Relaxed structures: Pm-3m HoRh(100) on Pnma NiSi(001)

3 cells of HoRh(100) on 2 of NiSi(001), with [010] along [010]; the film is strained by +0.9% and −1.4% in the plane and +0.3% along its normal. The learned potential PET-MAD placed the film on the substrate, for up to three pairs of terminations. DFT then relaxed up to 6 Å on each side of the interface, with the rest of the substrate held and the rest of the film rigid, and the same atoms of each slab alone.

The interface (12 Ho, 20 Ni, 12 Rh and 20 Si atoms), relaxed in r2SCAN+rVV10:
64
Lattice="3.3285 0 0 0 10.218 0 0 0 40.32" pbc="T T F"
Si 2.498 0.936 7.289
Si 2.498 6.045 7.289
Ni 0.832 2.421 7.706
Ni 0.832 7.53 7.706
Ni 0.833 5.022 8.368
Ni 0.833 10.131 8.368
Si 2.496 3.463 8.843
Si 2.496 8.572 8.843
Si 0.832 1.612 9.861
Si 0.832 6.721 9.861
Ni 2.496 0.024 10.416
Ni 2.496 5.133 10.416
Ni 2.496 2.599 11.076
Ni 2.496 7.708 11.076
Si 0.833 4.193 11.673
Si 0.833 9.302 11.673
Si 2.496 0.914 12.588
Si 2.496 6.023 12.588
Ni 0.832 2.513 13.176
Ni 0.832 7.622 13.176
Ni 0.832 5.068 13.859
Ni 0.832 10.177 13.859
Si 2.496 3.469 14.447
Si 2.496 8.578 14.447
Si 0.832 1.633 15.404
Si 0.832 6.76 15.371
Ni 2.496 5.145 15.927
Ni 2.496 0.045 16.004
Ni 2.496 7.732 16.576
Ni 2.496 2.555 16.674
Si 0.832 4.187 17.223
Si 0.832 9.375 17.309
Si 2.497 6.044 18.093
Si 2.497 0.947 18.393
Ni 0.832 7.569 18.554
Ni 0.832 2.631 18.775
Ni 0.832 5.169 19.307
Ni 0.832 9.971 19.551
Si 2.496 8.23 19.858
Si 2.497 3.822 20.036
Rh 2.497 1.666 20.712
Rh 2.497 6.067 21.099
Rh 2.497 9.364 21.766
Ho 0.832 4.171 22.567
Ho 0.833 0.917 22.919
Ho 0.833 7.553 22.884
Rh 2.497 2.604 24.529
Rh 2.497 5.819 24.452
Rh 2.497 9.308 24.644
Ho 0.833 0.8 26.185
Ho 0.833 4.206 26.185
Ho 0.833 7.612 26.185
Rh 2.497 2.503 27.877
Rh 2.497 5.909 27.877
Rh 2.497 9.315 27.877
Ho 0.836 0.803 29.59
Ho 0.836 4.209 29.59
Ho 0.836 7.615 29.59
Rh 2.494 2.501 31.386
Rh 2.494 5.907 31.386
Rh 2.494 9.313 31.386
Ho 0.833 0.801 32.972
Ho 0.833 4.207 32.972
Ho 0.833 7.613 32.972

The strained slab of Pm-3m HoRh(100) alone (12 Ho and 12 Rh atoms), relaxed in r2SCAN+rVV10:
24
Lattice="3.3285 0 0 0 10.218 0 0 0 25.6" pbc="T T F"
Rh 2.495 2.531 7.189
Rh 2.495 5.937 7.189
Rh 2.495 9.343 7.189
Ho 0.831 0.829 8.443
Ho 0.831 4.234 8.443
Ho 0.831 7.64 8.443
Rh 2.495 2.532 10.19
Rh 2.495 5.938 10.19
Rh 2.495 9.344 10.19
Ho 0.832 0.829 11.794
Ho 0.832 4.235 11.794
Ho 0.832 7.641 11.794
Rh 2.496 2.532 13.487
Rh 2.496 5.938 13.487
Rh 2.496 9.344 13.487
Ho 0.835 0.833 15.199
Ho 0.835 4.239 15.199
Ho 0.835 7.645 15.199
Rh 2.493 2.531 16.995
Rh 2.493 5.937 16.995
Rh 2.493 9.343 16.995
Ho 0.832 0.83 18.582
Ho 0.832 4.236 18.582
Ho 0.832 7.642 18.582

The interface (12 Ho, 20 Ni, 12 Rh and 20 Si atoms), relaxed in r2SCAN+rVV10:
64
Lattice="3.3285 0 0 0 10.218 0 0 0 40.32" pbc="T T F"
Si 2.498 0.936 7.027
Si 2.498 6.045 7.027
Ni 0.832 2.421 7.444
Ni 0.832 7.53 7.444
Ni 0.833 5.022 8.106
Ni 0.833 10.131 8.106
Si 2.496 3.463 8.581
Si 2.496 8.572 8.581
Si 0.832 1.612 9.599
Si 0.832 6.721 9.599
Ni 2.496 0.024 10.154
Ni 2.496 5.133 10.154
Ni 2.496 2.599 10.814
Ni 2.496 7.708 10.814
Si 0.833 4.193 11.411
Si 0.833 9.302 11.411
Si 2.496 0.914 12.326
Si 2.496 6.023 12.326
Ni 0.832 2.513 12.914
Ni 0.832 7.622 12.914
Ni 0.832 5.068 13.597
Ni 0.832 10.177 13.597
Si 2.496 3.469 14.185
Si 2.496 8.578 14.185
Si 0.831 1.636 15.128
Si 0.832 6.738 15.129
Ni 2.496 0.041 15.679
Ni 2.496 5.15 15.718
Ni 2.495 2.595 16.37
Ni 2.496 7.688 16.374
Si 0.831 9.274 16.936
Si 0.831 4.203 16.99
Si 2.494 0.929 17.928
Si 2.495 6.088 18.013
Ni 0.83 2.494 18.44
Ni 0.83 7.644 18.515
Ni 0.83 10.133 19.039
Ni 0.83 5.049 19.14
Si 2.494 3.445 19.62
Si 2.491 8.788 19.802
Ho 0.821 7.156 21.543
Ho 0.805 0.564 21.659
Ho 0.826 3.877 21.88
Rh 2.478 8.998 23.164
Rh 2.483 5.626 23.426
Rh 2.479 2.133 23.47
Ho 0.816 7.327 25.029
Ho 0.815 0.448 25.066
Ho 0.816 3.894 25.152
Rh 2.48 2.188 26.765
Rh 2.48 5.594 26.765
Rh 2.48 9 26.765
Ho 0.816 0.485 28.458
Ho 0.816 3.891 28.458
Ho 0.816 7.297 28.458
Rh 2.478 2.186 30.102
Rh 2.478 5.592 30.102
Rh 2.478 8.998 30.102
Ho 0.812 0.479 31.888
Ho 0.812 3.885 31.888
Ho 0.812 7.291 31.888
Rh 2.476 2.181 33.228
Rh 2.476 5.587 33.228
Rh 2.476 8.993 33.228

The strained slab of Pm-3m HoRh(100) alone (12 Ho and 12 Rh atoms), relaxed in r2SCAN+rVV10:
24
Lattice="3.3285 0 0 0 10.218 0 0 0 25.6" pbc="T T F"
Ho 0.812 0.512 7.113
Ho 0.814 3.918 7.113
Ho 0.814 7.324 7.113
Rh 2.476 2.214 8.625
Rh 2.477 5.621 8.625
Rh 2.476 9.026 8.625
Ho 0.812 0.511 10.462
Ho 0.812 3.917 10.463
Ho 0.812 7.324 10.462
Rh 2.476 2.214 12.114
Rh 2.476 5.62 12.114
Rh 2.476 9.026 12.114
Ho 0.811 0.511 13.806
Ho 0.811 3.917 13.806
Ho 0.811 7.323 13.806
Rh 2.473 2.212 15.451
Rh 2.473 5.618 15.451
Rh 2.473 9.024 15.451
Ho 0.808 0.505 17.236
Ho 0.808 3.911 17.236
Ho 0.808 7.317 17.236
Rh 2.472 2.207 18.576
Rh 2.472 5.613 18.576
Rh 2.472 9.019 18.576
